Relaxed crystal structures

ZnSc2S4 (Fd-3m), relaxed in B3LYP:
{"group": "Fd-3m", "origin": 2, "cell": {"a": 10.631}, "sites": [["Sc", "16c", 0, 0, 0], ["Zn", "8b", 0.375, 0.375, 0.375], ["S", "32e", 0.2443, 0.2443, 0.2443]]}
